Relaxed structures: P-3m1 Co2AlSi2(01-11) on Fm-3m NaBr(100)

3 cells of Co2AlSi2(01-11) on 4 of NaBr(100), with [1-101] along [011]; the film is strained by +3.6% and +1.1% in the plane and −1.9% along its normal. The learned potential PET-MAD placed the film on the substrate, for up to three pairs of terminations. DFT then relaxed up to 6 Å on each side of the interface, with the rest of the substrate held and the rest of the film rigid, and the same atoms of each slab alone.

The interface (15 Al, 28 Br, 30 Co, 28 Na and 30 Si atoms), relaxed in r2SCAN+rVV10:
131
Lattice="8.3299 0 0 0 8.3299 0 0 0 46.08" pbc="T T F"
Br 2.084 2.077 6.92
Br 6.249 2.077 6.92
Br 2.084 6.242 6.92
Br 6.249 6.242 6.92
Na 0.003 4.162 7.05
Na 4.168 4.162 7.05
Na 0.003 8.327 7.05
Na 4.168 8.327 7.05
Na 2.091 2.085 9.911
Na 6.256 2.085 9.911
Br 0 4.162 9.948
Br 4.165 4.162 9.948
Na 2.091 6.25 9.911
Na 6.256 6.25 9.911
Br 0 8.327 9.948
Br 4.165 8.327 9.948
Na 0 0 12.881
Na 4.165 0 12.881
Br 2.083 2.083 12.881
Br 6.247 2.083 12.881
Na 0 4.165 12.881
Na 4.165 4.165 12.881
Br 2.083 6.247 12.881
Br 6.247 6.247 12.881
Br 0 0 15.826
Br 4.165 0 15.826
Na 2.083 2.083 15.826
Na 6.247 2.083 15.826
Br 0 4.165 15.826
Br 4.165 4.165 15.826
Na 2.083 6.247 15.826
Na 6.247 6.247 15.826
Na 0 0 18.771
Na 4.165 0 18.771
Br 2.083 2.083 18.771
Br 6.247 2.083 18.771
Na 0 4.165 18.771
Na 4.165 4.165 18.771
Br 2.083 6.247 18.771
Br 6.247 6.247 18.771
Br 8.317 0.015 21.649
Br 4.156 0.016 21.72
Na 2.072 2.098 21.699
Na 6.233 2.098 21.666
Br 8.316 4.176 21.721
Na 2.075 6.256 21.683
Na 6.233 6.259 21.698
Br 4.156 4.175 21.752
Na 8.311 0.021 24.504
Br 6.233 2.1 24.562
Br 2.041 6.292 24.559
Na 4.116 0.015 24.686
Br 2.005 2.041 24.676
Na 4.126 4.208 24.742
Na 8.318 4.218 24.687
Br 6.292 6.327 24.673
Si 7.143 1.197 27.468
Si 1.643 3.973 27.582
Si 4.367 6.698 27.583
Co 1.072 1.706 27.655
Co 6.635 7.268 27.656
Al 0.718 7.622 27.85
Al 3.481 2.112 27.855
Co 3.862 4.478 27.855
Al 6.229 4.86 27.855
Co 5.726 2.614 28.521
Co 0.14 5.385 28.502
Co 2.955 8.2 28.502
Si 5.29 0.292 28.868
Si 8.048 3.05 28.868
Si 2.474 5.866 28.909
Si 1.585 1.191 29.849
Si 7.15 6.756 29.85
Si 4.412 3.928 29.982
Co 3.967 1.602 30.289
Co 6.738 4.373 30.289
Co 1.178 7.161 30.287
Al 6.277 2.063 30.715
Al 0.707 4.856 30.715
Al 3.484 7.633 30.715
Co 0.259 2.534 31.147
Co 5.806 8.082 31.147
Co 3.025 5.316 31.164
Si 8.168 0.173 31.52
Si 2.609 2.938 31.531
Si 5.404 5.732 31.531
Si 4.461 1.098 32.56
Si 7.238 3.874 32.56
Si 1.685 6.651 32.56
Co 6.823 1.519 32.948
Co 1.27 4.296 32.948
Co 4.047 7.073 32.948
Al 0.797 1.992 33.375
Al 3.574 4.768 33.375
Al 6.351 7.545 33.375
Co 3.103 2.464 33.802
Co 5.88 5.241 33.802
Co 0.327 8.018 33.802
Si 2.688 0.106 34.188
Si 5.464 2.883 34.188
Si 8.241 5.66 34.188
Si 7.332 1.013 35.221
Si 1.779 3.79 35.221
Si 4.555 6.566 35.221
Co 1.364 1.426 35.578
Co 4.141 4.203 35.578
Co 6.918 6.979 35.578
Al 3.68 1.888 36.027
Al 6.456 4.665 36.027
Al 0.903 7.441 36.027
Co 5.98 2.366 36.438
Co 0.427 5.143 36.438
Co 3.204 7.919 36.438
Si 5.562 0.007 36.843
Si 0.009 2.784 36.843
Si 2.785 5.561 36.843
Si 1.913 0.88 37.863
Si 4.69 3.657 37.863
Si 7.466 6.434 37.863
Co 4.235 1.335 38.236
Co 7.012 4.112 38.236
Co 1.459 6.889 38.236
Al 6.501 1.845 38.861
Al 0.948 4.622 38.861
Al 3.724 7.399 38.861
Co 0.555 2.24 38.977
Co 3.332 5.016 38.977
Co 6.109 7.793 38.977
Si 0.008 0.011 39.241
Si 2.785 2.787 39.241
Si 5.561 5.564 39.241

The strained slab of P-3m1 Co2AlSi2(01-11) alone (15 Al, 30 Co and 30 Si atoms), relaxed in r2SCAN+rVV10:
75
Lattice="8.3299 0 0 0 8.3299 0 0 0 25.6" pbc="T T F"
Si 7.204 1.134 6.949
Si 1.65 3.911 6.949
Si 4.427 6.688 6.949
Co 1.12 1.664 7.188
Al 3.524 2.038 7.218
Co 3.897 4.441 7.188
Al 6.3 4.814 7.218
Co 6.674 7.217 7.188
Al 0.747 7.591 7.218
Co 5.746 2.592 7.922
Co 0.192 5.369 7.922
Co 2.969 8.145 7.922
Si 5.306 0.256 8.31
Si 8.082 3.032 8.31
Si 2.529 5.809 8.31
Si 1.641 1.143 9.334
Si 4.418 3.92 9.334
Si 7.194 6.697 9.334
Co 3.994 1.566 9.707
Co 6.771 4.343 9.707
Co 1.218 7.12 9.707
Al 6.3 2.037 10.135
Al 0.747 4.814 10.135
Al 3.524 7.59 10.135
Co 0.285 2.501 10.586
Co 3.061 5.277 10.586
Co 5.838 8.054 10.586
Si 8.204 0.135 10.955
Si 2.651 2.912 10.955
Si 5.427 5.688 10.955
Si 4.494 1.062 11.986
Si 7.271 3.838 11.986
Si 1.717 6.615 11.986
Co 6.856 1.484 12.374
Co 1.303 4.26 12.374
Co 4.08 7.037 12.374
Al 0.83 1.956 12.801
Al 3.607 4.732 12.801
Al 6.383 7.509 12.801
Co 3.136 2.428 13.228
Co 5.913 5.205 13.228
Co 0.359 7.982 13.228
Si 2.72 0.07 13.614
Si 5.497 2.847 13.614
Si 8.274 5.624 13.614
Si 7.365 0.977 14.648
Si 1.812 3.754 14.648
Si 4.588 6.53 14.648
Co 1.397 1.39 15.004
Co 4.174 4.167 15.004
Co 6.951 6.943 15.004
Al 3.712 1.852 15.453
Al 6.489 4.629 15.453
Al 0.936 7.405 15.453
Co 6.013 2.33 15.864
Co 0.46 5.107 15.864
Co 3.237 7.883 15.864
Si 0.042 2.748 16.269
Si 2.818 5.525 16.269
Si 5.595 8.301 16.269
Si 1.946 0.844 17.289
Si 4.723 3.621 17.289
Si 7.499 6.398 17.289
Co 4.268 1.3 17.662
Co 7.045 4.076 17.662
Co 1.492 6.853 17.662
Al 6.534 1.81 18.287
Al 0.981 4.586 18.287
Al 3.757 7.363 18.287
Co 0.588 2.204 18.403
Co 3.365 4.98 18.403
Co 6.141 7.757 18.403
Si 2.817 2.751 18.667
Si 5.594 5.528 18.667
Si 0.041 8.305 18.667
